Relaxed surfaces of Cd3BeS4 (I-42m)

Miller indices refer to the conventional cell with roughly a = 5.6 Å, c = 11.0 Å. A slab's termination, or an adsorbate's site, needn't be the most stable one. Unless it was free, the lattice is the bulk crystal's, which may come from another functional.

A (102) slab (6 Be, 18 Cd and 24 S atoms), relaxed in r2SCAN+rVV10:
48
Lattice="5.5623 0 0 0 15.6274 0 0 0 24.6145" pbc="T T F"
S 4.16 7.819 6.984
S 4.073 12.003 7.177
S 3.974 15.337 7.182
S 4.524 3.825 7.415
Cd 3.036 9.861 7.736
Cd 3.059 1.901 7.786
Cd 3.055 5.766 7.783
Be 3.09 13.644 7.818
Cd 5.421 7.772 9.156
Cd 5.489 11.704 9.242
S 1.552 13.653 9.159
Cd 5.488 15.577 9.161
Be 5.504 3.844 9.253
S 1.176 2.12 9.378
S 1.136 5.6 9.362
S 1.432 9.694 9.623
S 4.256 3.857 11.026
S 3.937 7.961 11.239
S 3.925 11.417 11.274
Cd 2.717 1.844 11.407
Cd 2.664 5.793 11.386
Be 2.705 9.682 11.351
Cd 2.716 13.623 11.414
S 4.35 15.527 11.477
S 1.569 9.683 13.137
Cd 5.445 3.79 13.228
Cd 5.498 7.738 13.208
Cd 5.497 11.587 13.201
S 1.144 13.793 13.341
Be 5.486 15.528 13.263
S 1.155 1.621 13.376
S 1.475 5.726 13.588
S 4.213 15.516 14.992
S 3.957 7.463 15.237
S 3.917 3.982 15.252
Be 2.722 5.739 15.361
Cd 2.708 13.506 15.373
Cd 2.64 1.811 15.459
Cd 2.706 9.633 15.453
S 4.333 11.557 15.455
Cd 0.274 3.817 16.831
Cd 0.278 7.682 16.829
Be 0.309 11.566 16.796
Cd 0.255 15.349 16.878
S 1.743 5.758 17.2
S 1.193 9.874 17.433
S 1.292 13.207 17.438
S 1.378 1.763 17.63

A (110) slab (3 Be, 9 Cd and 12 S atoms), relaxed in r2SCAN+rVV10 with the first 8 atoms held:
24
Lattice="6.7516 0 0 -2.1692 6.3937 0 0 0 24.4646" pbc="T T F"
Cd 0 0 11.123
S 2.283 1.093 11.123
Be 2.291 3.197 11.123
S 4.281 3.881 11.123
S 1.301 3.907 12.838
Cd 3.376 0 13.09
Cd -1.085 3.197 13.09
S 5.761 0.71 13.342
S 2.003 0.657 6.959
S 4.604 4.286 6.959
Cd 2.545 3.015 7.501
Be -1.919 6.214 7.568
S 5.733 0.73 8.889
Cd 3.3 0.028 9.024
Cd 5.616 3.26 9.024
S 1.249 3.944 9.44
Be 6.733 0.013 15.147
S 1.998 0.702 15.088
Cd 2.243 3.232 15.141
S 4.56 4.276 15.088
Cd -0.8 3.045 16.713
Cd 1.442 6.173 16.713
S 5.893 0.616 16.952
S 1.381 3.849 17.445

A (001) slab (3 Be, 9 Cd and 12 S atoms), relaxed in r2SCAN+rVV10:
24
Lattice="5.5623 0 0 0 5.5623 0 0 0 30.8432" pbc="T T F"
Cd 0 2.781 8.124
S 1.795 1.358 8.502
S 3.768 4.204 8.502
Cd 0 0 9.8
Be 2.781 2.781 9.784
S 4.023 1.596 11.066
S 1.539 3.966 11.066
Cd 2.781 0 12.575
Cd 0 2.781 12.662
S 1.228 1.201 14.173
S 4.334 4.361 14.173
Be 0 0 15.422
Cd 2.781 2.781 15.422
S 4.334 1.201 16.67
S 1.228 4.361 16.67
Cd 0 2.781 18.181
Cd 2.781 0 18.268
S 1.539 1.596 19.777
S 4.023 3.966 19.777
Cd 0 0 21.043
Be 2.781 2.781 21.059
S 3.768 1.358 22.341
S 1.795 4.204 22.341
Cd 0 2.781 22.72

A (102) slab (9 Be, 27 Cd and 36 S atoms), relaxed in r2SCAN+rVV10 with the first 24 atoms held:
72
Lattice="5.5623 0 0 0 15.6274 0 0 0 30.4742" pbc="T T F"
S 1.569 9.681 13.05
S 1.213 1.614 13.3
Cd 0 3.801 13.284
Cd 0 7.708 13.284
Cd 0 11.615 13.284
S 1.213 13.803 13.268
Be 0 15.522 13.284
S 1.569 5.736 13.518
S 4.35 15.515 15.003
Cd 2.781 1.822 15.237
S 3.994 4.009 15.221
Be 2.781 5.728 15.237
Cd 2.781 9.635 15.237
Cd 2.781 13.542 15.237
S 3.994 7.448 15.253
S 4.35 11.57 15.471
S 1.569 5.721 16.956
Cd 0 3.749 17.19
Cd 0 7.656 17.19
S 1.213 9.843 17.174
Be 0 11.562 17.19
S 1.213 13.281 17.206
Cd 0 15.469 17.19
S 1.569 1.776 17.424
S 4.263 7.817 6.976
S 4.173 12.007 7.172
S 4.068 15.336 7.171
S 4.605 3.826 7.402
Cd 3.141 1.899 7.749
Cd 3.136 5.769 7.75
Cd 3.128 9.863 7.693
Be 3.175 13.645 7.795
S 1.622 13.648 9.118
Be 0.023 3.845 9.243
Cd 5.493 7.778 9.172
Cd 0.001 15.578 9.17
S 1.258 2.121 9.341
S 1.217 5.604 9.328
Cd 5.56 11.694 9.26
S 1.528 9.694 9.579
S 4.375 3.858 11.04
Cd 2.812 1.862 11.349
Cd 2.774 5.791 11.318
S 4.027 7.97 11.261
Be 2.78 9.683 11.311
S 4.014 11.411 11.302
Cd 2.802 13.613 11.348
S 4.417 15.527 11.481
S 4.417 11.557 18.993
Cd 2.812 9.595 19.126
Cd 2.802 13.471 19.126
S 4.014 0.046 19.172
Be 2.78 1.774 19.163
S 4.027 3.487 19.213
Cd 2.774 5.666 19.156
S 4.375 7.599 19.434
S 1.528 1.763 20.896
S 1.217 5.853 21.146
S 1.258 9.336 21.133
Be 0.023 7.611 21.231
Cd 5.56 15.39 21.214
Cd 5.493 3.679 21.302
Cd 0.001 11.506 21.304
S 1.622 13.436 21.356
Cd 3.136 5.688 22.725
Cd 3.141 9.558 22.725
Be 3.175 13.44 22.679
Cd 3.128 1.594 22.781
S 4.605 7.631 23.072
S 4.068 11.748 23.303
S 4.173 15.077 23.303
S 4.263 3.64 23.498
